Relaxed surfaces of FeCoB (Fmmm)

Miller indices refer to the conventional cell with roughly a = 4.2 Å, b = 7.0 Å, c = 7.2 Å. A slab's termination, or an adsorbate's site, needn't be the most stable one. Unless it was free, the lattice is the bulk crystal's, which may come from another functional.

A (131) slab (12 B, 12 Co and 12 Fe atoms, net moment 46.2 μB), relaxed in r2SCAN:
36
Lattice="4.1519 0 0 -1.0207 6.4608 0 0 0 25.0018" pbc="T T F"
B 2.127 2.961 7.204
Fe 0.026 3.407 7.416
Co 0.014 6.023 7.447
Fe 3.196 1.118 7.594
B 1.133 1.614 7.64
Co 2.088 4.886 7.856
B 3.022 6.28 9.132
Co 2.088 2.871 9.26
Fe 2 0.271 9.514
Fe -0.004 4.48 9.506
Co 0.026 1.863 9.823
B 2.075 4.873 10.008
B 1.033 3.354 11.042
Co 3.118 6.331 11.194
Fe 2.066 1.514 11.512
Fe 3.112 3.682 11.528
Co 1.037 5.322 11.835
B -0.009 1.847 11.996
B 3.094 0.331 13.006
Co 1.027 3.317 13.166
Fe 1.019 0.664 13.49
Fe 3.104 4.957 13.473
Co 3.098 2.308 13.808
B 1.031 5.285 13.96
B -0.011 3.766 14.994
Co 3.059 0.315 15.179
Fe 1.086 1.907 15.488
Fe 2.068 4.159 15.496
Co -0.024 5.768 15.742
B 3.194 2.358 15.87
Co -0.024 3.753 17.145
B 1.953 0.564 17.361
Fe -0.111 1.06 17.408
Co 2.051 2.616 17.555
Fe 2.038 5.232 17.586
B -0.062 5.678 17.798

A (113) slab (12 B, 12 Co and 12 Fe atoms, net moment 46.2 μB), relaxed in r2SCAN:
36
Lattice="4.1085 0 0 0.9443 6.4724 0 0 0 25.0968" pbc="T T F"
B 1.971 1 7.219
Fe 4.05 4.112 7.271
Co 4.075 1.446 7.527
Co 1.929 5.671 7.635
B 3.967 6.172 7.807
Fe 2.041 2.957 7.882
B 1.078 4.395 9.107
Fe 2.039 0.996 9.291
Co 3.092 4.824 9.533
Co 4.099 2.639 9.553
Fe 0.971 6.454 9.847
B 2.042 3.005 10.061
B 3.114 1.488 11.071
Fe 1.013 4.482 11.235
Co 1.048 1.83 11.56
Co 3.049 6.141 11.554
Fe 3.11 3.501 11.877
B 0.051 0.016 12.029
B 2.059 4.973 13.068
Fe 3.108 1.489 13.22
Co 1.062 3.159 13.537
Co 4.113 5.321 13.543
Fe 1.097 0.508 13.862
B 3.103 3.501 14.026
B 4.176 1.984 15.035
Fe 2.083 5.008 15.25
Co 2.119 2.35 15.544
Co 3.126 0.166 15.564
Fe 4.179 3.994 15.805
B 1.031 0.594 15.989
Fe 4.177 2.033 17.215
B 3.195 5.289 17.289
Co 1.124 5.79 17.462
Co 2.143 3.543 17.57
Fe 2.168 0.878 17.826
B 4.247 3.99 17.878

A (110) slab (12 B, 12 Co and 12 Fe atoms, net moment 45.2 μB), relaxed in r2SCAN:
36
Lattice="4.1085 0 0 0 7.1846 0 0 0 24.2943" pbc="T T F"
Fe 3.147 0 7.13
Co 2.123 2.344 7.734
Co 2.123 4.841 7.734
B 0.085 1.736 7.777
B 0.085 5.448 7.777
Fe 1.108 0 8.258
Fe 0.034 3.592 8.638
B 1.073 1.8 9.421
B 1.073 5.385 9.421
Co 3.147 1.178 9.522
Co 3.147 6.006 9.522
Fe 2.157 3.592 9.994
Fe 1.11 0 10.658
Co 0.128 2.408 11.238
Co 0.128 4.777 11.238
B 2.169 1.798 11.279
B 2.169 5.387 11.279
Fe 3.209 0 11.872
Fe 2.175 3.592 12.423
B 3.215 1.795 13.015
B 3.215 5.39 13.015
Co 1.148 1.185 13.056
Co 1.148 6 13.056
Fe 0.165 3.592 13.636
Fe 3.228 0 14.3
Co 2.237 2.414 14.772
Co 2.237 4.77 14.772
B 0.203 1.792 14.874
B 0.203 5.392 14.874
Fe 1.241 0 15.656
Fe 0.168 3.592 16.036
B 1.191 1.856 16.517
B 1.191 5.328 16.517
Co 3.261 1.249 16.56
Co 3.261 5.936 16.56
Fe 2.238 3.592 17.164

A (101) slab (12 B, 12 Co and 12 Fe atoms, net moment 45.5 μB), relaxed in r2SCAN:
36
Lattice="4.1519 0 0 0 7.0842 0 0 0 24.3459" pbc="T T F"
Co 2.017 0 7.274
Fe 3.034 2.315 7.648
Fe 3.034 4.769 7.648
B 0.953 1.671 7.775
B 0.953 5.414 7.775
Co 4.075 0 8.314
Co 1.007 3.542 8.632
Fe 2.085 1.179 9.514
B 0.021 1.776 9.461
B 0.021 5.308 9.461
Fe 2.085 5.905 9.514
Co 3.104 3.542 10.02
Co 4.13 0 10.7
B 3.093 1.778 11.292
Fe 1.015 2.387 11.266
Fe 1.015 4.697 11.266
B 3.093 5.306 11.292
Co 2.05 0 11.902
Co 3.099 3.542 12.444
Fe 4.135 1.155 13.08
B 2.057 1.764 13.054
B 2.057 5.32 13.054
Fe 4.135 5.929 13.08
Co 1.02 3.542 13.645
Co 2.046 0 14.326
Fe 3.065 2.363 14.832
Fe 3.065 4.721 14.832
B 0.977 1.766 14.885
B 0.977 5.318 14.885
Co 4.143 0 15.714
Co 1.075 3.542 16.032
B 0.045 1.872 16.571
B 0.045 5.213 16.571
Fe 2.116 1.227 16.698
Fe 2.116 5.857 16.698
Co 3.133 3.542 17.072

A (130) slab (22 B, 22 Co and 22 Fe atoms, net moment 84 μB), relaxed in r2SCAN:
66
Lattice="7.1846 0 0 0 7.1796 0 0 0 24.4366" pbc="T T F"
Fe 0 3.06 7.024
Fe 0 0.643 7.108
B 1.716 1.839 7.22
B 5.468 1.839 7.22
Co 1.149 5.483 7.29
Co 6.036 5.483 7.29
B 1.909 0.173 7.762
B 5.276 0.173 7.762
Fe 3.592 1.356 7.964
Co 2.392 3.569 8.083
Co 4.792 3.569 8.083
Fe 3.592 5.988 8.1
Fe 0 4.105 9.109
Co 1.184 1.754 9.206
Co 6.001 1.754 9.206
B 1.811 5.264 9.206
B 5.374 5.264 9.206
Fe 0 6.607 9.152
Fe 3.592 2.277 10.12
Co 2.394 7.114 10.105
Co 4.791 7.114 10.105
B 1.797 3.531 10.157
B 5.387 3.531 10.157
Fe 3.592 4.699 10.178
Fe 0 0.524 11.213
B 1.801 1.708 11.221
B 5.384 1.708 11.221
Fe 0 2.916 11.221
Co 1.202 5.315 11.185
Co 5.982 5.315 11.185
Fe 3.592 1.11 12.235
Co 2.396 3.495 12.218
Co 4.789 3.495 12.218
Fe 3.592 5.88 12.202
B 1.803 7.085 12.218
B 5.382 7.085 12.218
Fe 0 4.074 13.216
B 1.801 5.282 13.215
B 5.384 5.282 13.215
Fe 0 6.466 13.223
Co 1.202 1.675 13.252
Co 5.982 1.675 13.252
Fe 3.592 2.291 14.259
B 1.797 3.459 14.28
B 5.387 3.459 14.28
Fe 3.592 4.713 14.317
Co 2.394 7.056 14.332
Co 4.791 7.056 14.332
B 1.811 1.726 15.231
B 5.374 1.726 15.231
Co 1.184 5.236 15.231
Co 6.001 5.236 15.231
Fe 0 0.383 15.284
Fe 0 2.885 15.328
Fe 3.592 1.002 16.337
Co 2.392 3.421 16.353
Co 4.792 3.421 16.353
Fe 3.592 5.634 16.473
B 1.909 6.817 16.674
B 5.276 6.817 16.674
Co 1.149 1.507 17.147
Co 6.036 1.507 17.147
B 1.716 5.151 17.217
B 5.468 5.151 17.217
Fe 0 6.347 17.329
Fe 0 3.93 17.413

A (100) slab (20 B, 20 Co and 20 Fe atoms, net moment 76.6 μB), relaxed in r2SCAN:
60
Lattice="7.0842 0 0 0 7.1846 0 0 0 24.5483" pbc="T T F"
B 1.771 1.796 7.402
B 1.771 5.388 7.402
Fe 1.238 0 8.058
Fe 5.888 0 8.064
Fe 2.304 3.592 8.058
Fe 4.738 3.592 8.064
Co 3.519 1.218 8.152
Co 0.023 2.374 8.152
Co 0.023 4.81 8.152
Co 3.519 5.966 8.152
B 5.313 1.796 9.09
B 5.313 5.388 9.09
B 1.771 1.796 9.222
B 1.771 5.388 9.222
Fe 4.719 0 10.149
Fe 5.907 3.592 10.149
Fe 2.369 0 10.206
Co 7.07 1.19 10.194
Co 3.556 2.403 10.194
Fe 1.173 3.592 10.206
Co 3.556 4.782 10.194
Co 7.07 5.995 10.194
B 1.771 1.796 11.223
B 5.313 1.796 11.215
B 1.771 5.388 11.223
B 5.313 5.388 11.215
Fe 1.149 0 12.274
Fe 5.895 0 12.274
Co 3.543 1.195 12.274
Co 7.083 2.397 12.274
Fe 2.393 3.592 12.274
Fe 4.731 3.592 12.274
Co 7.083 4.787 12.274
Co 3.543 5.99 12.274
B 1.771 1.796 13.325
B 5.313 1.796 13.334
B 1.771 5.388 13.325
B 5.313 5.388 13.334
Fe 2.369 0 14.342
Fe 1.173 3.592 14.342
Fe 4.719 0 14.4
Co 7.07 1.19 14.355
Co 3.556 2.403 14.355
Fe 5.907 3.592 14.4
Co 3.556 4.782 14.355
Co 7.07 5.995 14.355
B 1.771 1.796 15.326
B 1.771 5.388 15.326
B 5.313 1.796 15.458
B 5.313 5.388 15.458
Co 3.519 1.218 16.396
Co 0.023 2.374 16.396
Co 0.023 4.81 16.396
Co 3.519 5.966 16.396
Fe 1.238 0 16.49
Fe 5.888 0 16.484
Fe 2.304 3.592 16.49
Fe 4.738 3.592 16.484
B 1.771 1.796 17.147
B 1.771 5.388 17.147

A (010) slab (12 B, 12 Co and 12 Fe atoms, net moment 46.5 μB), relaxed in r2SCAN with the first 18 atoms held:
36
Lattice="4.1519 0 0 -0.023 7.2044 0 0 0 24.7662" pbc="T T F"
Fe 3.108 1.801 10.612
Fe 1.021 5.403 10.612
B 2.076 0 11.218
B 1.032 1.801 11.218
B -0.011 3.602 11.218
B 3.097 5.403 11.218
Fe 0 0 11.823
Fe 2.064 3.602 11.823
Co 2.072 1.201 12.989
Co -0.008 2.401 12.989
Co -0.015 4.803 12.989
Co 2.056 6.004 12.989
Fe 0 0 14.154
Fe 2.064 3.602 14.154
B 2.076 0 14.76
B 1.032 1.801 14.76
B -0.011 3.602 14.76
B 3.097 5.403 14.76
Fe 3.784 7.117 7.336
B 1.727 0.402 7.536
B 0.775 1.871 7.74
B 0.162 3.555 7.833
B 3.56 5.089 7.757
Fe 1.468 5.451 8.055
Fe 2.887 2.015 8.213
Co 1.006 0.613 9.494
Co 1.059 3.029 9.519
Co 3.104 4.178 9.497
Co 3.092 6.599 9.464
Fe 1.021 5.403 15.379
Fe 3.107 1.802 15.58
Co 1.036 0.589 16.468
Co 1.028 3.014 16.468
Co 3.099 4.235 16.507
Co 3.095 6.573 16.507
Fe 1.02 5.408 17.635

A (103) slab (20 B, 20 Co and 20 Fe atoms, net moment 76.8 μB), relaxed in r2SCAN:
60
Lattice="7.0842 0 0 0 7.2045 0 0 0 23.4823" pbc="T T F"
Co 0 4.876 7.14
Fe 1.191 0.128 7.158
Fe 5.894 0.128 7.158
Co 0 2.441 7.187
B 1.648 3.638 7.165
B 5.436 3.638 7.165
B 1.885 2.01 7.841
B 5.199 2.01 7.841
Co 3.542 3.168 7.988
Co 3.542 0.66 8.101
Fe 2.338 5.378 8.065
Fe 4.746 5.378 8.065
Co 0 1.175 9.165
Fe 1.157 3.598 9.217
Fe 5.927 3.598 9.217
Co 0 5.981 9.169
B 1.781 7.101 9.198
B 5.303 7.101 9.198
Fe 2.379 1.774 10.12
Fe 4.705 1.774 10.12
Co 3.542 4.173 10.185
B 1.777 5.41 10.189
B 5.307 5.41 10.189
Co 3.542 6.582 10.16
Co 0 2.373 11.233
Fe 1.165 7.19 11.228
Fe 5.919 7.19 11.228
B 1.772 3.541 11.267
B 5.313 3.541 11.267
Co 0 4.778 11.252
Co 3.542 0.569 12.231
B 1.77 1.806 12.216
B 5.314 1.806 12.216
Co 3.542 2.974 12.249
Fe 2.377 5.361 12.255
Fe 4.707 5.361 12.255
Co 0 1.174 13.297
Co 0 5.97 13.323
B 1.765 7.142 13.293
B 5.319 7.142 13.293
Fe 1.163 3.574 13.362
Fe 5.921 3.574 13.362
Fe 2.385 1.749 14.266
Fe 4.7 1.749 14.266
Co 3.542 4.172 14.318
B 1.761 5.451 14.284
B 5.323 5.451 14.284
Co 3.542 6.571 14.313
Co 0 4.687 15.381
Fe 1.204 7.174 15.417
Fe 5.88 7.174 15.417
Co 0 2.18 15.494
B 1.657 3.337 15.641
B 5.427 3.337 15.641
Co 3.542 0.471 16.343
B 1.894 1.709 16.317
B 5.19 1.709 16.317
Co 3.542 2.906 16.295
Fe 2.352 5.219 16.324
Fe 4.733 5.219 16.324

A (001) slab (6 B, 6 Co and 6 Fe atoms, net moment 22.7 μB), relaxed in r2SCAN with the first 6 atoms held:
18
Lattice="4.1085 0 0 -1.999 3.5894 0 0 0 23.7198" pbc="T T F"
Fe 2.059 1.204 10.662
Fe 0.05 2.385 10.662
Co 0 0 11.859
B 2.054 0 12.458
B -1 1.795 12.458
Co 1.055 1.795 13.058
Fe 3.102 0.591 7.124
Fe -0.993 2.998 7.124
Co 1.055 1.795 8.103
B 2.054 0 8.892
B -1 1.795 8.892
Co 0 0 9.461
Fe 3.103 0.591 14.255
Fe -0.993 2.998 14.255
Co 1.055 1.795 15.459
B 2.054 0 16.071
B -1 1.795 16.071
Co 0 0 16.48

A (021) slab (14 B, 14 Co and 14 Fe atoms, net moment 53.2 μB), relaxed in r2SCAN:
42
Lattice="4.1633 0 0 -2.0817 8.0103 0 0 0 24.2007" pbc="T T F"
Fe 0 6.888 7.061
Co 0 4.239 7.192
B 1.214 0.803 7.45
B 2.949 0.803 7.45
Fe 2.082 2.759 7.549
Co 2.082 5.326 7.65
Co 2.082 7.541 8.517
Fe 0 2.109 8.56
B -1.041 4.016 8.962
B 1.041 4.016 8.962
Fe 0 5.941 9.155
Co 2.082 0.565 9.308
Co 2.082 2.731 10.253
Fe 2.082 5.394 10.264
B -1.08 7.265 10.495
B 1.08 7.265 10.495
Fe 0 1.144 10.753
Co 0 3.803 10.766
Co 0 5.95 11.838
Fe 2.082 0.599 11.862
B 1.027 2.484 12.1
B 3.137 2.484 12.1
Fe 2.082 4.368 12.338
Co 2.082 7.027 12.363
Co 0 1.164 13.435
Fe 0 3.823 13.448
B -1.002 5.713 13.705
B 1.002 5.713 13.705
Co 2.082 2.236 13.948
Fe 0 7.584 13.936
Co 2.082 4.402 14.893
Fe 2.082 7.037 15.045
B 1.041 0.951 15.239
B 3.122 0.951 15.239
Fe 0 2.859 15.641
Co 0 5.437 15.683
Co 0 7.651 16.551
Fe 2.082 2.209 16.652
B 1.214 4.164 16.75
B 2.949 4.164 16.75
Co 0 0.729 17.009
Fe 2.082 6.089 17.14
